Relaxed structures from a DFT study of an adlayer of CuCp on Cu(111)

They can include metastable forms and reference structures, such as a clean host or a free molecule. Learned potentials proposed many of the starting structures, and made any amorphous part.

A slab (C10Cu102H10), relaxed in rev-vdW-DF2 with the first 50 atoms held:
122
Lattice="12.7551 0 0 -6.3776 11.0463 0 0 0 25" pbc="T T F"
Cu 1.275 0.736 6
Cu 3.826 0.736 6
Cu 6.378 0.736 6
Cu 8.929 0.736 6
Cu 11.48 0.736 6
Cu 0 2.946 6
Cu 2.551 2.946 6
Cu 5.102 2.946 6
Cu 7.653 2.946 6
Cu 10.204 2.946 6
Cu -1.276 5.155 6
Cu 1.275 5.155 6
Cu 3.826 5.155 6
Cu 6.378 5.155 6
Cu 8.929 5.155 6
Cu -2.551 7.364 6
Cu 0 7.364 6
Cu 2.551 7.364 6
Cu 5.102 7.364 6
Cu 7.653 7.364 6
Cu -3.827 9.573 6
Cu -1.276 9.573 6
Cu 1.275 9.573 6
Cu 3.826 9.573 6
Cu 6.378 9.573 6
Cu 0 0 8.083
Cu 2.551 0 8.083
Cu 5.102 0 8.083
Cu 7.653 0 8.083
Cu 10.204 0 8.083
Cu -1.276 2.209 8.083
Cu 1.276 2.209 8.083
Cu 3.826 2.209 8.083
Cu 6.378 2.209 8.083
Cu 8.929 2.209 8.083
Cu -2.551 4.418 8.083
Cu 0 4.418 8.083
Cu 2.551 4.418 8.083
Cu 5.102 4.418 8.083
Cu 7.653 4.418 8.083
Cu -3.827 6.628 8.083
Cu -1.276 6.628 8.083
Cu 1.275 6.628 8.083
Cu 3.826 6.628 8.083
Cu 6.378 6.628 8.083
Cu -5.102 8.837 8.083
Cu -2.551 8.837 8.083
Cu 0 8.837 8.083
Cu 2.551 8.837 8.083
Cu 5.102 8.837 8.083
Cu 5.095 1.48 10.14
Cu 1.273 3.684 10.148
Cu 6.369 3.685 10.142
Cu 8.929 3.68 10.147
Cu -0.002 5.892 10.148
Cu 2.547 5.891 10.147
Cu 6.375 8.092 10.127
Cu -5.096 10.316 10.128
Cu 0.001 10.311 10.148
Cu 5.089 10.318 10.129
Cu -0.004 1.468 10.16
Cu 2.54 1.469 10.165
Cu 7.665 1.466 10.176
Cu 10.182 1.464 10.194
Cu -1.279 3.677 10.152
Cu 3.818 3.688 10.15
Cu -2.555 5.896 10.152
Cu 5.101 5.904 10.168
Cu 7.65 5.896 10.158
Cu -3.832 8.104 10.153
Cu -1.282 8.101 10.152
Cu 1.277 8.107 10.155
Cu 3.828 8.101 10.154
Cu -2.558 10.31 10.16
Cu 2.543 10.332 10.187
Cu 6.371 9.582 12.113
Cu 3.818 0.746 12.217
Cu 6.338 0.741 12.181
Cu 11.49 0.755 12.222
Cu 2.543 2.95 12.219
Cu 0.003 2.956 12.21
Cu 5.088 2.954 12.21
Cu 7.632 2.977 12.184
Cu 10.205 2.967 12.212
Cu -1.277 5.161 12.218
Cu 1.27 5.157 12.213
Cu 3.821 5.163 12.219
Cu 6.365 5.157 12.219
Cu 8.928 5.155 12.212
Cu 7.651 7.347 12.224
Cu -2.551 7.363 12.216
Cu -0.008 7.362 12.218
Cu 2.542 7.352 12.208
Cu 3.802 9.547 12.195
Cu -3.818 9.582 12.233
Cu -1.28 9.573 12.211
Cu 1.255 9.565 12.218
Cu 1.272 0.728 12.256
Cu 5.111 7.38 12.268
Cu 8.907 0.752 12.39
Cu 7.479 8.906 14.126
Cu 5.232 10.146 14.12
H 7.789 1.5 14.48
C 8.691 0.897 14.617
H 1.446 9.881 14.833
C 2.309 10.544 14.908
C 9.951 1.425 15.027
H 10.232 2.477 15.023
H -3.467 6.82 15.214
H -2.61 9.384 15.342
C -4.063 7.677 15.52
C 3.555 10.207 15.497
C 10.72 0.368 15.579
C -3.608 9.033 15.59
C 7.335 7.642 15.946
H 6.71 6.755 16.016
H 3.757 9.259 15.997
C -4.686 9.835 16.058
H 11.627 0.514 16.169
H -4.653 10.908 16.231
C 6.943 8.976 16.276
H 5.999 9.265 16.727

A slab (C15Cu103H15), relaxed in rev-vdW-DF2 with the first 50 atoms held:
133
Lattice="12.7551 0 0 -6.3776 11.0463 0 0 0 25" pbc="T T F"
Cu 1.275 0.736 6
Cu 3.826 0.736 6
Cu 6.378 0.736 6
Cu 8.929 0.736 6
Cu 11.48 0.736 6
Cu 0 2.946 6
Cu 2.551 2.946 6
Cu 5.102 2.946 6
Cu 7.653 2.946 6
Cu 10.204 2.946 6
Cu -1.276 5.155 6
Cu 1.275 5.155 6
Cu 3.826 5.155 6
Cu 6.378 5.155 6
Cu 8.929 5.155 6
Cu -2.551 7.364 6
Cu 0 7.364 6
Cu 2.551 7.364 6
Cu 5.102 7.364 6
Cu 7.653 7.364 6
Cu -3.827 9.573 6
Cu -1.276 9.573 6
Cu 1.275 9.573 6
Cu 3.826 9.573 6
Cu 6.378 9.573 6
Cu 0 0 8.083
Cu 2.551 0 8.083
Cu 5.102 0 8.083
Cu 7.653 0 8.083
Cu 10.204 0 8.083
Cu -1.276 2.209 8.083
Cu 1.276 2.209 8.083
Cu 3.826 2.209 8.083
Cu 6.378 2.209 8.083
Cu 8.929 2.209 8.083
Cu -2.551 4.418 8.083
Cu 0 4.418 8.083
Cu 2.551 4.418 8.083
Cu 5.102 4.418 8.083
Cu 7.653 4.418 8.083
Cu -3.827 6.628 8.083
Cu -1.276 6.628 8.083
Cu 1.275 6.628 8.083
Cu 3.826 6.628 8.083
Cu 6.378 6.628 8.083
Cu -5.102 8.837 8.083
Cu -2.551 8.837 8.083
Cu 0 8.837 8.083
Cu 2.551 8.837 8.083
Cu 5.102 8.837 8.083
Cu -0.001 1.484 10.126
Cu -1.281 3.688 10.147
Cu 8.921 3.684 10.138
Cu -0.009 5.897 10.14
Cu 2.545 5.891 10.14
Cu 5.091 5.889 10.144
Cu 7.648 5.895 10.143
Cu -3.837 8.104 10.148
Cu 1.274 8.104 10.145
Cu 6.374 8.099 10.141
Cu -5.105 10.314 10.112
Cu -2.555 10.31 10.134
Cu -0.004 10.31 10.143
Cu 2.543 1.492 10.194
Cu 5.102 1.487 10.156
Cu 7.666 1.464 10.172
Cu 10.181 1.479 10.158
Cu 1.295 3.677 10.185
Cu 3.815 3.663 10.201
Cu 6.349 3.672 10.159
Cu -2.559 5.902 10.151
Cu -1.286 8.104 10.155
Cu 3.825 8.118 10.169
Cu 2.558 10.325 10.193
Cu 5.102 10.307 10.167
Cu 1.211 0.75 12.188
Cu 3.85 0.716 12.174
Cu 6.382 0.723 12.188
Cu 11.466 0.787 12.154
Cu -0.026 2.978 12.205
Cu 7.646 2.965 12.182
Cu 10.193 2.981 12.209
Cu -1.29 5.176 12.218
Cu 1.243 5.189 12.192
Cu 3.808 5.185 12.183
Cu 6.367 5.16 12.181
Cu 8.92 5.154 12.198
Cu 7.645 7.34 12.223
Cu -2.562 7.37 12.223
Cu -0.015 7.373 12.221
Cu 2.535 7.375 12.212
Cu 5.09 7.354 12.22
Cu 6.381 9.523 12.202
Cu -3.811 9.582 12.187
Cu -1.273 9.572 12.223
Cu 1.257 9.56 12.2
Cu 8.939 0.744 12.336
Cu 5.105 2.928 12.311
Cu 3.834 9.575 12.283
Cu 2.52 2.961 12.398
Cu 2.451 0.081 14.129
Cu 6.209 10.914 14.146
Cu -4.968 8.873 14.219
H 3.35 4.701 14.398
H 8.218 1.071 14.453
C 3.45 3.62 14.535
C 9.253 0.761 14.638
H 5.695 3.381 14.611
C 4.708 2.919 14.678
H 10.276 2.739 14.891
C 10.311 1.651 14.964
C 2.423 2.779 15.008
H 7.811 5.97 14.966
H 2.642 9.6 14.983
C 3.272 10.488 15.017
H 1.378 3.059 15.131
H -2.53 7.181 15.072
C 4.44 1.669 15.261
C 8.011 6.959 15.373
C -3.467 7.59 15.447
C 3.025 1.551 15.461
H 5.186 0.931 15.551
C 11.365 0.894 15.555
C 4.557 10.565 15.599
C 7.051 7.821 15.985
H -0.569 1.33 16.129
H 5.994 7.602 16.112
C -3.632 8.844 16.09
H 5.037 9.757 16.146
H 2.57 0.914 16.23
H -2.833 9.539 16.339
C -5.018 8.99 16.428
H -5.452 9.815 16.989

A slab (C15Cu103H15), relaxed in rev-vdW-DF2 with the first 50 atoms held:
133
Lattice="12.7551 0 0 -6.3776 11.0463 0 0 0 25" pbc="T T F"
Cu 1.275 0.736 6
Cu 3.826 0.736 6
Cu 6.378 0.736 6
Cu 8.929 0.736 6
Cu 11.48 0.736 6
Cu 0 2.946 6
Cu 2.551 2.946 6
Cu 5.102 2.946 6
Cu 7.653 2.946 6
Cu 10.204 2.946 6
Cu -1.276 5.155 6
Cu 1.275 5.155 6
Cu 3.826 5.155 6
Cu 6.378 5.155 6
Cu 8.929 5.155 6
Cu -2.551 7.364 6
Cu 0 7.364 6
Cu 2.551 7.364 6
Cu 5.102 7.364 6
Cu 7.653 7.364 6
Cu -3.827 9.573 6
Cu -1.276 9.573 6
Cu 1.275 9.573 6
Cu 3.826 9.573 6
Cu 6.378 9.573 6
Cu 0 0 8.083
Cu 2.551 0 8.083
Cu 5.102 0 8.083
Cu 7.653 0 8.083
Cu 10.204 0 8.083
Cu -1.276 2.209 8.083
Cu 1.276 2.209 8.083
Cu 3.826 2.209 8.083
Cu 6.378 2.209 8.083
Cu 8.929 2.209 8.083
Cu -2.551 4.418 8.083
Cu 0 4.418 8.083
Cu 2.551 4.418 8.083
Cu 5.102 4.418 8.083
Cu 7.653 4.418 8.083
Cu -3.827 6.628 8.083
Cu -1.276 6.628 8.083
Cu 1.275 6.628 8.083
Cu 3.826 6.628 8.083
Cu 6.378 6.628 8.083
Cu -5.102 8.837 8.083
Cu -2.551 8.837 8.083
Cu 0 8.837 8.083
Cu 2.551 8.837 8.083
Cu 5.102 8.837 8.083
Cu 2.529 1.479 10.13
Cu 10.207 1.468 10.146
Cu -1.279 3.684 10.138
Cu -0.001 5.901 10.14
Cu 2.546 5.893 10.147
Cu 5.095 5.895 10.145
Cu 7.658 5.88 10.147
Cu 1.266 8.106 10.143
Cu 6.361 8.112 10.139
Cu -5.113 10.308 10.116
Cu -2.551 10.304 10.117
Cu 2.548 10.308 10.148
Cu -0.01 1.471 10.151
Cu 5.123 1.487 10.172
Cu 7.638 1.464 10.157
Cu 1.274 3.681 10.157
Cu 3.836 3.67 10.179
Cu 6.36 3.677 10.163
Cu 8.928 3.705 10.152
Cu -2.564 5.908 10.191
Cu -3.821 8.087 10.173
Cu -1.302 8.094 10.193
Cu 3.82 8.107 10.157
Cu -0.007 10.328 10.178
Cu 5.102 10.312 10.163
Cu 3.813 0.743 12.1
Cu 8.929 0.736 12.186
Cu 11.465 0.738 12.249
Cu 1.25 0.758 12.204
Cu 10.204 2.943 12.181
Cu -0.011 2.952 12.222
Cu 2.535 2.95 12.221
Cu 7.667 2.957 12.16
Cu -1.244 5.143 12.168
Cu 1.276 5.159 12.221
Cu 3.807 5.168 12.213
Cu 6.349 5.157 12.185
Cu 7.591 7.344 12.154
Cu 0.003 7.37 12.204
Cu 2.538 7.367 12.22
Cu 5.072 7.361 12.221
Cu -3.815 9.585 12.153
Cu -1.285 9.585 12.221
Cu 1.276 9.568 12.211
Cu 3.81 9.574 12.225
Cu 6.358 9.553 12.241
Cu 6.372 0.739 12.337
Cu 5.087 2.947 12.329
Cu 8.91 5.168 12.293
Cu -2.567 7.369 12.408
Cu 2.636 0.061 14.111
Cu -4.94 8.826 14.141
Cu -6.266 10.982 14.245
H 9.594 4.676 14.389
H 7.21 1.173 14.529
C 6.121 1.215 14.619
C 5.339 2.436 14.643
H 5.75 3.445 14.552
C 9.249 5.697 14.59
C -2.64 6.842 14.695
H -1.55 6.799 14.66
H 10 0.028 15.109
C 5.323 0.183 15.145
C 4.082 2.133 15.194
H 11.377 2.357 15.19
H 7.141 5.365 15.244
C 7.999 6.029 15.156
H -0.73 10.203 15.316
H 3.291 2.853 15.399
C -3.371 7.862 15.384
C 11.009 0.162 15.493
C 4.042 0.73 15.488
C 11.735 1.39 15.536
C 8.071 7.356 15.662
H -2.918 8.755 15.815
C 0.248 1.134 16.13
C 5.45 10.19 16.059
H 3.373 0.283 16.236
H 5.169 9.146 16.181
H 1.017 1.876 16.331
H 7.342 7.8 16.341
C -6.07 10.79 16.458
H -5.258 10.292 16.983

A slab (C15Cu103H15), relaxed in rev-vdW-DF2 with the first 50 atoms held:
133
Lattice="12.7551 0 0 -6.3776 11.0463 0 0 0 25" pbc="T T F"
Cu 1.275 0.736 6
Cu 3.826 0.736 6
Cu 6.378 0.736 6
Cu 8.929 0.736 6
Cu 11.48 0.736 6
Cu 0 2.946 6
Cu 2.551 2.946 6
Cu 5.102 2.946 6
Cu 7.653 2.946 6
Cu 10.204 2.946 6
Cu -1.276 5.155 6
Cu 1.275 5.155 6
Cu 3.826 5.155 6
Cu 6.378 5.155 6
Cu 8.929 5.155 6
Cu -2.551 7.364 6
Cu 0 7.364 6
Cu 2.551 7.364 6
Cu 5.102 7.364 6
Cu 7.653 7.364 6
Cu -3.827 9.573 6
Cu -1.276 9.573 6
Cu 1.275 9.573 6
Cu 3.826 9.573 6
Cu 6.378 9.573 6
Cu 0 0 8.083
Cu 2.551 0 8.083
Cu 5.102 0 8.083
Cu 7.653 0 8.083
Cu 10.204 0 8.083
Cu -1.276 2.209 8.083
Cu 1.276 2.209 8.083
Cu 3.826 2.209 8.083
Cu 6.378 2.209 8.083
Cu 8.929 2.209 8.083
Cu -2.551 4.418 8.083
Cu 0 4.418 8.083
Cu 2.551 4.418 8.083
Cu 5.102 4.418 8.083
Cu 7.653 4.418 8.083
Cu -3.827 6.628 8.083
Cu -1.276 6.628 8.083
Cu 1.275 6.628 8.083
Cu 3.826 6.628 8.083
Cu 6.378 6.628 8.083
Cu -5.102 8.837 8.083
Cu -2.551 8.837 8.083
Cu 0 8.837 8.083
Cu 2.551 8.837 8.083
Cu 5.102 8.837 8.083
Cu 7.646 1.475 10.138
Cu -1.278 3.685 10.141
Cu 8.922 3.688 10.132
Cu -0.011 5.897 10.132
Cu 7.651 5.889 10.129
Cu 1.271 8.105 10.14
Cu 6.376 8.111 10.141
Cu -5.116 10.324 10.11
Cu -2.553 10.317 10.128
Cu 0.002 1.47 10.164
Cu 2.534 1.49 10.206
Cu 5.099 1.493 10.172
Cu 10.206 1.473 10.152
Cu 1.289 3.672 10.181
Cu 3.819 3.66 10.205
Cu 6.356 3.675 10.165
Cu -2.56 5.917 10.176
Cu 2.553 5.882 10.151
Cu 5.09 5.885 10.153
Cu -3.824 8.095 10.156
Cu -1.3 8.103 10.181
Cu 3.829 8.105 10.158
Cu -0.014 10.309 10.156
Cu 2.552 10.309 10.152
Cu 5.103 10.311 10.156
Cu -3.843 9.589 12.124
Cu 3.845 0.726 12.18
Cu 6.394 0.732 12.21
Cu 8.912 0.74 12.196
Cu 11.451 0.751 12.228
Cu 7.672 2.943 12.198
Cu -0.04 2.959 12.213
Cu 10.187 2.961 12.197
Cu 8.917 5.143 12.199
Cu -1.286 5.157 12.197
Cu 1.234 5.191 12.183
Cu 3.817 5.171 12.213
Cu 6.393 5.17 12.175
Cu 7.638 7.331 12.187
Cu 0.003 7.375 12.188
Cu 2.544 7.378 12.212
Cu 5.099 7.366 12.221
Cu 6.356 9.549 12.221
Cu -1.287 9.59 12.237
Cu 1.27 9.575 12.215
Cu 3.815 9.577 12.226
Cu 1.244 0.741 12.278
Cu 5.14 2.947 12.32
Cu 2.504 2.969 12.369
Cu -2.572 7.379 12.356
Cu -5.046 8.816 14.145
Cu -3.733 10.948 14.178
Cu 6.3 10.939 14.237
H 3.754 5.01 14.309
C 3.772 3.911 14.353
H -1.777 6.646 14.483
C 4.954 3.126 14.611
C 2.634 3.113 14.666
H 5.969 3.521 14.664
H 10.208 1.689 14.836
H 1.622 3.492 14.796
C -2.385 7.502 14.788
H -0.873 9.139 14.872
C 4.536 1.887 15.144
C -1.886 8.79 15.079
H 3.451 10.071 15.071
C 3.118 1.86 15.174
C 10.9 0.982 15.29
C -3.712 7.404 15.334
H 8.462 6.485 15.408
C 4.317 10.627 15.426
H 5.203 1.095 15.483
H 2.499 1.214 15.81
C -2.89 9.531 15.761
C -0.605 1.308 15.891
H -0.181 2.305 15.98
C -4.015 8.64 15.964
C 5.436 10.079 16.112
C -0.041 0.105 16.41
H 5.552 9.038 16.404
H -2.687 10.405 16.382
H -4.819 8.802 16.681
H 0.872 0.029 16.996

A slab (C15Cu103H15), relaxed in rev-vdW-DF2 with the first 50 atoms held:
133
Lattice="12.7551 0 0 -6.3776 11.0463 0 0 0 25" pbc="T T F"
Cu 1.275 0.736 6
Cu 3.826 0.736 6
Cu 6.378 0.736 6
Cu 8.929 0.736 6
Cu 11.48 0.736 6
Cu 0 2.946 6
Cu 2.551 2.946 6
Cu 5.102 2.946 6
Cu 7.653 2.946 6
Cu 10.204 2.946 6
Cu -1.276 5.155 6
Cu 1.275 5.155 6
Cu 3.826 5.155 6
Cu 6.378 5.155 6
Cu 8.929 5.155 6
Cu -2.551 7.364 6
Cu 0 7.364 6
Cu 2.551 7.364 6
Cu 5.102 7.364 6
Cu 7.653 7.364 6
Cu -3.827 9.573 6
Cu -1.276 9.573 6
Cu 1.275 9.573 6
Cu 3.826 9.573 6
Cu 6.378 9.573 6
Cu 0 0 8.083
Cu 2.551 0 8.083
Cu 5.102 0 8.083
Cu 7.653 0 8.083
Cu 10.204 0 8.083
Cu -1.276 2.209 8.083
Cu 1.276 2.209 8.083
Cu 3.826 2.209 8.083
Cu 6.378 2.209 8.083
Cu 8.929 2.209 8.083
Cu -2.551 4.418 8.083
Cu 0 4.418 8.083
Cu 2.551 4.418 8.083
Cu 5.102 4.418 8.083
Cu 7.653 4.418 8.083
Cu -3.827 6.628 8.083
Cu -1.276 6.628 8.083
Cu 1.275 6.628 8.083
Cu 3.826 6.628 8.083
Cu 6.378 6.628 8.083
Cu -5.102 8.837 8.083
Cu -2.551 8.837 8.083
Cu 0 8.837 8.083
Cu 2.551 8.837 8.083
Cu 5.102 8.837 8.083
Cu 2.528 1.482 10.132
Cu 10.211 1.468 10.146
Cu -1.282 3.694 10.147
Cu -0.012 5.902 10.147
Cu 2.544 5.897 10.147
Cu 5.096 5.898 10.146
Cu 1.267 8.107 10.14
Cu 6.363 8.113 10.138
Cu -5.11 10.312 10.118
Cu -2.546 10.315 10.131
Cu 2.549 10.309 10.147
Cu -0.006 1.471 10.159
Cu 5.124 1.481 10.153
Cu 7.64 1.464 10.158
Cu 1.268 3.685 10.152
Cu 3.824 3.679 10.158
Cu 6.367 3.681 10.151
Cu 8.928 3.704 10.156
Cu -2.574 5.907 10.199
Cu 7.657 5.878 10.153
Cu -3.821 8.092 10.17
Cu -1.301 8.103 10.197
Cu 3.821 8.107 10.156
Cu -0.007 10.325 10.18
Cu 5.103 10.315 10.162
Cu 3.822 0.787 12.115
Cu 7.599 7.341 12.148
Cu -3.804 9.593 12.149
Cu 8.934 0.736 12.186
Cu 1.274 0.763 12.23
Cu 7.647 2.948 12.166
Cu 10.2 2.935 12.175
Cu -0.011 2.959 12.219
Cu 2.532 2.969 12.214
Cu 5.085 2.961 12.238
Cu 6.34 5.149 12.199
Cu -1.267 5.157 12.192
Cu 1.269 5.167 12.217
Cu 3.805 5.167 12.217
Cu 0.013 7.383 12.201
Cu 2.543 7.369 12.22
Cu 5.076 7.361 12.219
Cu 1.286 9.57 12.204
Cu 3.817 9.576 12.224
Cu 6.363 9.554 12.227
Cu 6.369 0.745 12.33
Cu 11.479 0.739 12.259
Cu 8.885 5.148 12.319
Cu -1.281 9.6 12.25
Cu -2.554 7.378 12.377
Cu 2.707 0.002 14.134
Cu -4.933 8.793 14.116
Cu -6.221 10.94 14.249
H -1.55 5.521 14.395
H 7.154 1.09 14.475
C -2.517 6.016 14.534
C 6.089 0.894 14.638
H 8.826 4.258 14.599
C 8.967 5.339 14.647
H 5.246 2.978 14.735
C 5.099 1.903 14.853
H 10.66 1.75 14.971
C -2.675 7.334 15.004
H -1.878 8.06 15.139
H -0.261 9.766 15.142
C -0.814 10.703 15.093
C 8.053 6.241 15.23
H 3.861 10.152 15.347
C 11.365 1.046 15.409
C 3.967 1.292 15.448
H 7.027 6.009 15.511
C -4.037 7.487 15.451
C 4.761 10.7 15.618
C -2.12 10.935 15.606
C -0.093 1.366 15.907
H 3.131 1.835 15.889
H 0.367 2.352 15.899
H -4.343 8.214 16.215
H -2.66 10.237 16.25
C 5.916 10.155 16.247
C 0.483 0.171 16.431
H 6.03 9.128 16.585
H 1.439 0.094 16.943

A slab (C20Cu104H20), relaxed in rev-vdW-DF2 with the first 50 atoms held:
144
Lattice="12.7551 0 0 -6.3776 11.0463 0 0 0 25" pbc="T T F"
Cu 1.275 0.736 6
Cu 3.826 0.736 6
Cu 6.378 0.736 6
Cu 8.929 0.736 6
Cu 11.48 0.736 6
Cu 0 2.946 6
Cu 2.551 2.946 6
Cu 5.102 2.946 6
Cu 7.653 2.946 6
Cu 10.204 2.946 6
Cu -1.276 5.155 6
Cu 1.275 5.155 6
Cu 3.826 5.155 6
Cu 6.378 5.155 6
Cu 8.929 5.155 6
Cu -2.551 7.364 6
Cu 0 7.364 6
Cu 2.551 7.364 6
Cu 5.102 7.364 6
Cu 7.653 7.364 6
Cu -3.827 9.573 6
Cu -1.276 9.573 6
Cu 1.275 9.573 6
Cu 3.826 9.573 6
Cu 6.378 9.573 6
Cu 0 0 8.083
Cu 2.551 0 8.083
Cu 5.102 0 8.083
Cu 7.653 0 8.083
Cu 10.204 0 8.083
Cu -1.276 2.209 8.083
Cu 1.276 2.209 8.083
Cu 3.826 2.209 8.083
Cu 6.378 2.209 8.083
Cu 8.929 2.209 8.083
Cu -2.551 4.418 8.083
Cu 0 4.418 8.083
Cu 2.551 4.418 8.083
Cu 5.102 4.418 8.083
Cu 7.653 4.418 8.083
Cu -3.827 6.628 8.083
Cu -1.276 6.628 8.083
Cu 1.275 6.628 8.083
Cu 3.826 6.628 8.083
Cu 6.378 6.628 8.083
Cu -5.102 8.837 8.083
Cu -2.551 8.837 8.083
Cu 0 8.837 8.083
Cu 2.551 8.837 8.083
Cu 5.102 8.837 8.083
Cu 2.527 1.488 10.143
Cu 10.212 1.464 10.146
Cu -1.281 3.693 10.149
Cu 6.367 3.679 10.148
Cu 2.542 5.893 10.14
Cu 1.264 8.103 10.138
Cu 6.356 8.105 10.142
Cu -5.109 10.311 10.119
Cu -2.547 10.313 10.137
Cu 2.549 10.305 10.146
Cu -0.004 1.466 10.16
Cu 5.12 1.475 10.15
Cu 7.638 1.46 10.159
Cu 1.266 3.682 10.152
Cu 3.821 3.681 10.159
Cu 8.926 3.7 10.157
Cu -2.578 5.906 10.198
Cu -0.013 5.898 10.15
Cu 5.092 5.892 10.15
Cu 7.658 5.874 10.152
Cu -3.821 8.091 10.168
Cu -1.293 8.097 10.212
Cu 3.821 8.106 10.152
Cu -0.013 10.322 10.178
Cu 5.107 10.313 10.16
Cu 3.82 0.789 12.126
Cu 7.598 7.332 12.145
Cu 8.932 0.734 12.185
Cu 1.273 0.757 12.243
Cu -0.021 2.946 12.214
Cu 7.644 2.938 12.171
Cu 10.197 2.925 12.174
Cu 2.53 2.969 12.241
Cu 5.093 2.955 12.218
Cu -1.284 5.15 12.191
Cu 1.245 5.147 12.221
Cu 6.347 5.14 12.196
Cu 3.815 5.152 12.229
Cu 0.019 7.373 12.23
Cu 2.544 7.393 12.202
Cu 5.072 7.353 12.239
Cu 6.365 9.543 12.226
Cu -3.806 9.588 12.153
Cu 1.284 9.576 12.193
Cu 3.821 9.584 12.215
Cu 6.366 0.738 12.329
Cu 11.481 0.731 12.263
Cu 8.884 5.135 12.325
Cu -1.281 9.595 12.265
Cu -2.557 7.375 12.374
Cu 2.513 5.938 14.109
Cu -4.927 8.761 14.117
Cu -3.674 11.024 14.144
Cu -6.224 10.901 14.258
H -1.573 5.404 14.392
H 7.15 0.926 14.469
C -2.534 5.912 14.536
C 6.084 0.75 14.648
H 8.786 4.173 14.618
H 5.275 2.845 14.74
C 8.943 5.253 14.659
H 10.512 1.545 14.927
C 5.117 1.774 14.881
C -2.676 7.24 14.983
H -1.869 7.957 15.111
H -0.303 9.617 15.136
C -0.839 10.565 15.098
C 8.04 6.175 15.228
C 11.266 0.906 15.382
C -4.036 7.416 15.428
H 3.906 9.936 15.362
C 3.979 1.182 15.483
H 7.011 5.958 15.513
C 4.762 10.553 15.626
C -2.133 10.818 15.629
H 4.528 7.399 15.699
H 0.163 2.348 15.845
C 3.633 6.794 15.822
H 1.984 8.321 15.8
C -0.221 1.331 15.878
H 3.161 1.739 15.941
C 2.29 7.279 15.867
H 4.453 4.708 15.983
C 3.594 5.374 15.958
C 1.421 6.16 16.025
C 2.227 4.982 16.079
H 0.337 6.198 16.113
H 1.865 3.967 16.221
H -4.329 8.152 16.189
H -2.684 10.126 16.269
C 5.949 10.11 16.275
C 0.436 0.196 16.435
H 6.133 9.107 16.652
H 1.392 0.199 16.953

A slab (C20Cu104H20), relaxed in rev-vdW-DF2 with the first 50 atoms held:
144
Lattice="12.7551 0 0 -6.3776 11.0463 0 0 0 25" pbc="T T F"
Cu 1.275 0.736 6
Cu 3.826 0.736 6
Cu 6.378 0.736 6
Cu 8.929 0.736 6
Cu 11.48 0.736 6
Cu 0 2.946 6
Cu 2.551 2.946 6
Cu 5.102 2.946 6
Cu 7.653 2.946 6
Cu 10.204 2.946 6
Cu -1.276 5.155 6
Cu 1.275 5.155 6
Cu 3.826 5.155 6
Cu 6.378 5.155 6
Cu 8.929 5.155 6
Cu -2.551 7.364 6
Cu 0 7.364 6
Cu 2.551 7.364 6
Cu 5.102 7.364 6
Cu 7.653 7.364 6
Cu -3.827 9.573 6
Cu -1.276 9.573 6
Cu 1.275 9.573 6
Cu 3.826 9.573 6
Cu 6.378 9.573 6
Cu 0 0 8.083
Cu 2.551 0 8.083
Cu 5.102 0 8.083
Cu 7.653 0 8.083
Cu 10.204 0 8.083
Cu -1.276 2.209 8.083
Cu 1.276 2.209 8.083
Cu 3.826 2.209 8.083
Cu 6.378 2.209 8.083
Cu 8.929 2.209 8.083
Cu -2.551 4.418 8.083
Cu 0 4.418 8.083
Cu 2.551 4.418 8.083
Cu 5.102 4.418 8.083
Cu 7.653 4.418 8.083
Cu -3.827 6.628 8.083
Cu -1.276 6.628 8.083
Cu 1.275 6.628 8.083
Cu 3.826 6.628 8.083
Cu 6.378 6.628 8.083
Cu -5.102 8.837 8.083
Cu -2.551 8.837 8.083
Cu 0 8.837 8.083
Cu 2.551 8.837 8.083
Cu 5.102 8.837 8.083
Cu 2.529 1.477 10.135
Cu 10.209 1.464 10.145
Cu 6.368 3.68 10.146
Cu -0.02 5.904 10.148
Cu 2.54 5.893 10.137
Cu 1.255 8.102 10.136
Cu 3.823 8.109 10.146
Cu 6.365 8.111 10.128
Cu -5.107 10.312 10.117
Cu -2.544 10.312 10.144
Cu -0.003 1.465 10.159
Cu 5.118 1.476 10.152
Cu 7.636 1.459 10.158
Cu -1.281 3.696 10.153
Cu 1.264 3.683 10.152
Cu 3.814 3.688 10.161
Cu 8.926 3.696 10.157
Cu -2.573 5.902 10.205
Cu 5.087 5.895 10.156
Cu 7.657 5.869 10.155
Cu -3.821 8.091 10.16
Cu -1.291 8.098 10.227
Cu -0.011 10.313 10.191
Cu 2.542 10.301 10.151
Cu 5.105 10.316 10.154
Cu 3.819 0.791 12.135
Cu 7.599 7.331 12.133
Cu 8.927 0.733 12.187
Cu 1.272 0.754 12.246
Cu -0.019 2.94 12.215
Cu 7.633 2.935 12.17
Cu 10.197 2.921 12.175
Cu 2.532 2.954 12.211
Cu 5.08 2.97 12.217
Cu 1.252 5.129 12.201
Cu 6.333 5.144 12.208
Cu -1.276 5.152 12.211
Cu 3.786 5.173 12.246
Cu 2.577 7.397 12.176
Cu 5.09 7.363 12.21
Cu -3.812 9.583 12.152
Cu 1.287 9.556 12.214
Cu 3.829 9.589 12.215
Cu 6.365 9.553 12.211
Cu 6.359 0.741 12.321
Cu 11.478 0.735 12.259
Cu 8.882 5.125 12.327
Cu 0.007 7.373 12.268
Cu -1.291 9.599 12.292
Cu -2.577 7.37 12.357
Cu 1.448 6.581 14.098
Cu -4.97 8.748 14.104
Cu -3.692 10.999 14.148
Cu -6.245 10.902 14.252
H 7.103 0.804 14.447
H -1.69 5.339 14.418
C -2.661 5.83 14.546
C 6.041 0.618 14.647
H 8.674 4.077 14.618
C 8.822 5.158 14.657
H 5.246 2.699 14.905
C 5.093 1.623 14.991
C -2.826 7.16 14.982
H -0.336 9.452 14.979
C -0.876 10.399 15.013
H 10.81 1.835 15.07
H -2.027 7.884 15.109
C 7.898 6.075 15.2
H 3.727 10.275 15.198
H 3.14 4.501 15.43
C -4.195 7.324 15.402
C 11.421 1.028 15.469
H 6.868 5.85 15.471
H 4.039 7.048 15.524
C 4.666 10.699 15.547
C 3.97 0.992 15.582
C -2.151 10.619 15.605
C 2.543 5.383 15.655
C 3.016 6.725 15.708
C 1.141 5.398 15.93
C -0.033 1.163 16.036
H 0.486 4.531 15.98
C 1.911 7.574 16.02
H 3.174 1.512 16.118
H 0.526 2.09 16.14
C 0.752 6.752 16.164
H -4.513 8.058 16.157
H 1.95 8.652 16.16
H -2.692 9.884 16.202
C 5.731 9.984 16.163
H -0.242 7.087 16.449
H 5.728 8.924 16.407
C -5.984 10.919 16.47
H -5.06 10.699 17
